Relaxed point defects in Zn3Si13Ni8 (F-43m)

Each is one defect in a periodic cell, named by the atoms that it adds and removes. Nearby atoms may have rearranged, and its site needn't be the most stable one. Unless it was free, the lattice is the bulk crystal's, which may come from another functional.

One interstitial H atom (HNi16Si26Zn6), relaxed in r2SCAN with the lattice free:
49
Lattice="-5.394 -0.0291 5.4841 5.394 0.029 5.4841 0.0584 10.7191 0" pbc="T T T"
Zn 0.062 10.718 0.317
Ni 1.41 1.389 1.434
Ni -1.345 9.327 1.433
Si -2.66 5.347 2.74
Si 0.033 5.359 2.725
Si 0.04 2.7 2.758
Si 0.025 8.017 2.758
Si 0.062 10.718 2.794
Ni -1.403 1.402 4.055
Ni -3.962 3.947 4.074
Ni 1.393 4.031 4.107
Ni -1.327 6.686 4.108
Ni 4.026 6.769 4.074
Ni 1.468 9.315 4.055
Si 2.774 2.678 5.434
Si -2.708 8.039 5.435
Zn 0.061 10.718 5.396
Si -2.713 0.014 5.465
Si -5.336 2.654 5.496
Si -2.659 2.678 5.535
Si 0.012 2.694 5.453
Si -2.663 5.332 5.482
Zn 0.033 5.358 5.482
Si 2.728 5.385 5.483
Si 0.053 8.022 5.454
Si 2.724 8.038 5.536
Si 5.401 8.062 5.495
Si 2.778 10.702 5.464
Ni 1.423 1.394 6.815
Ni -1.357 9.323 6.816
Ni -1.305 4.021 6.871
Ni 4.042 4 6.872
Ni -3.977 6.716 6.872
Ni 1.369 6.695 6.872
Si 0.003 -0.001 7.918
Si 2.678 0.017 8.23
Si 0.047 2.68 8.207
Si 2.711 2.7 8.17
Si -2.669 5.341 8.224
Si 0.032 5.358 8.243
Si -2.646 8.017 8.17
Si 0.018 8.037 8.208
Si -2.613 10.7 8.231
Zn -2.598 2.65 8.278
Zn 2.663 8.067 8.278
H 0.006 0.001 9.572
Ni -1.212 1.242 9.595
Ni 1.278 9.476 9.595
Zn 0.032 5.358 10.956
